Relaxed point defects in PbMg15Te16 (P-4m2)

Each is one defect in a periodic cell, named by the atoms that it adds and removes. Nearby atoms may have rearranged, and its site needn't be the most stable one. Unless it was free, the lattice is the bulk crystal's, which may come from another functional.

One interstitial H atom (HMg30Pb2Te32, charge +1), loosely relaxed in r2SCAN:
65
Lattice="9.2137 9.2137 0 -9.2137 9.2137 0 0 0 13.0319" pbc="T T T"
Mg -0.073 13.906 0.001
Pb -9.034 9.223 0.109
Te -2.363 4.616 1.612
Te 2.243 4.625 1.604
Te 6.805 9.231 1.612
Te -2.364 13.849 1.613
Te 2.244 13.844 1.606
Te -2.321 9.231 1.722
Te 2.526 9.234 1.823
Te -6.387 9.234 2.055
H -4.971 9.24 3.02
Mg 6.848 11.55 3.248
Mg -2.318 6.881 3.283
Mg 2.286 6.889 3.303
Mg 6.845 6.914 3.252
Mg -2.315 11.583 3.283
Mg 2.289 11.579 3.303
Mg 2.309 2.52 3.427
Mg 2.309 15.95 3.43
Te -0.06 2.315 4.866
Te -0.027 6.919 4.894
Te 4.582 6.921 4.899
Te -0.024 11.544 4.894
Te 4.587 11.541 4.897
Te -0.062 16.151 4.868
Te -4.578 6.884 4.966
Te -4.577 11.582 4.962
Mg -0.043 4.615 6.503
Mg 4.598 4.665 6.535
Mg -4.626 9.233 6.536
Mg -0.04 9.232 6.511
Mg 4.534 9.231 6.495
Mg 9.163 9.233 6.503
Mg -0.044 13.849 6.504
Mg 4.599 13.797 6.534
Te -2.338 4.583 8.114
Te 2.278 4.587 8.085
Te -6.958 9.232 8.111
Te 2.251 9.23 8.142
Te 6.845 9.232 8.096
Te -2.339 13.877 8.114
Te 2.278 13.874 8.086
Te -2.334 9.232 8.154
Mg 2.263 2.314 9.718
Mg -2.394 6.881 9.698
Mg 2.265 6.878 9.689
Mg 6.772 6.951 9.706
Mg 6.771 11.511 9.71
Mg -2.395 11.581 9.7
Mg 2.264 11.582 9.69
Mg 2.263 16.149 9.716
Te -0.068 6.633 11.203
Te -0.069 11.823 11.208
Te -0.109 2.33 11.284
Te -0.11 16.119 11.281
Te -4.671 6.924 11.378
Te 4.523 6.92 11.376
Te -4.671 11.543 11.381
Te 4.52 11.546 11.38
Mg -4.438 9.233 12.922
Pb 0.114 9.226 12.923
Mg -0.073 4.55 13.028
Mg 4.556 4.632 13.015
Mg 4.564 9.233 12.959
Mg 4.556 13.837 13.016

One interstitial H atom (HMg30Pb2Te32, charge -1), relaxed in r2SCAN:
65
Lattice="9.2137 9.2137 0 -9.2137 9.2137 0 0 0 13.0319" pbc="T T T"
Pb 0.101 0.381 0.275
Mg 0.103 4.053 0.313
H 0.396 2.356 1.406
Te 2.483 4.771 1.612
Te -2.241 13.817 1.607
Te 2.316 13.797 1.594
Te -2.335 4.582 1.654
Te -2.336 9.208 1.723
Te -6.493 9.101 1.826
Te 2.492 9.24 1.796
Te 6.671 9.212 1.839
Mg 1.97 2.344 2.907
Mg -2.277 6.875 3.266
Mg 2.379 6.936 3.343
Mg -2.392 11.544 3.287
Mg 6.838 11.548 3.341
Mg 2.297 11.564 3.304
Mg 2.384 16.023 3.304
Mg -2.309 16.074 3.288
Te -4.755 11.537 4.782
Te -0.036 2.306 4.895
Te -4.542 6.887 4.916
Te 0.029 6.909 4.89
Te -0.042 11.512 4.881
Te 0.035 16.11 4.859
Te 4.652 6.9 4.95
Te 4.547 11.53 4.976
Mg -4.582 9.267 6.425
Mg -4.597 13.759 6.436
Mg -4.601 4.63 6.521
Mg 0.029 4.596 6.508
Mg -9.187 9.21 6.485
Mg 0.001 9.213 6.521
Mg 4.582 9.197 6.547
Mg 0.005 13.817 6.496
Te -2.305 4.609 8.069
Te 2.361 4.616 8.068
Te -6.863 9.19 8.078
Te -2.303 9.19 8.135
Te 6.919 9.193 8.09
Te -2.321 13.836 8.062
Te 2.315 13.852 8.095
Te 2.278 9.175 8.186
Mg -6.829 11.516 9.643
Mg 6.857 11.516 9.657
Mg -2.324 11.552 9.668
Mg 2.329 11.556 9.696
Mg -2.263 16.113 9.729
Mg -2.233 6.846 9.763
Mg 2.26 6.824 9.8
Mg -6.916 6.918 9.751
Te 0.013 2.464 11.039
Te -0.012 11.807 11.176
Te -4.574 6.885 11.347
Te 4.633 6.923 11.349
Te 0.007 16.164 11.319
Te -0.006 6.491 11.391
Te -4.584 11.511 11.368
Te 4.608 11.504 11.37
Pb 0.083 9.177 12.902
Mg -4.586 4.601 13.003
Mg -4.49 9.177 12.964
Mg 4.62 9.198 13.01
Mg -4.508 13.845 12.975
Mg 0.028 13.943 12.965

One interstitial H atom (HMg30Pb2Te32, atomic moments summing to 0.6 μB), loosely relaxed in r2SCAN:
65
Lattice="9.2137 9.2137 0 -9.2137 9.2137 0 0 0 13.0319" pbc="T T T"
Mg -0.003 13.926 0.014
Pb -0.03 0.537 0.211
Mg -0.022 4.057 0.445
H -0.105 2.331 1.303
Te -2.296 13.804 1.634
Te 2.285 13.812 1.639
Te 2.412 4.629 1.7
Te -2.441 4.679 1.683
Te -2.403 9.234 1.72
Te 2.385 9.223 1.716
Te -6.691 9.193 1.795
Te 6.645 9.158 1.778
Mg -2.214 2.333 3.191
Mg -2.333 6.925 3.325
Mg 2.318 6.905 3.315
Mg -6.868 11.542 3.305
Mg -2.286 11.553 3.306
Mg 2.344 11.551 3.307
Mg -2.325 16.054 3.307
Mg 2.31 16.072 3.303
Te 0.025 2.294 4.893
Te -4.624 6.926 4.925
Te -0.006 6.926 4.896
Te 4.606 6.919 4.923
Te -4.559 11.503 4.942
Te 0.024 11.506 4.905
Te 4.654 11.502 4.882
Te -0.008 16.116 4.891
Mg 0.002 4.597 6.492
Mg 0.005 9.212 6.547
Mg 4.594 9.224 6.531
Mg 9.212 9.214 6.514
Mg -4.562 13.827 6.487
Mg 0.011 13.815 6.518
Mg 4.582 13.806 6.452
Mg -4.576 9.203 6.564
Te -2.345 4.618 8.033
Te 2.349 4.616 8.038
Te -6.908 9.194 8.136
Te 6.907 9.189 8.135
Te -2.294 13.83 8.117
Te 2.322 13.832 8.105
Te -2.271 9.173 8.208
Te 2.292 9.182 8.192
Mg -6.825 11.544 9.645
Mg 6.81 11.545 9.633
Mg -2.328 11.542 9.727
Mg 2.323 11.546 9.717
Mg -2.28 6.808 9.776
Mg 2.284 6.82 9.766
Mg -2.264 16.103 9.78
Mg 2.276 16.105 9.773
Te -0.015 2.695 11.023
Te -0.003 11.745 11.284
Te 0.001 6.404 11.388
Te -4.604 6.903 11.375
Te 4.603 6.885 11.37
Te -4.611 11.516 11.387
Te 4.599 11.519 11.383
Te 0.005 16.123 11.379
Pb -0.018 9.099 12.875
Mg -4.596 9.197 12.985
Mg 4.564 9.188 12.962
Mg -4.582 13.823 13.021
Mg 4.555 13.832 13.009
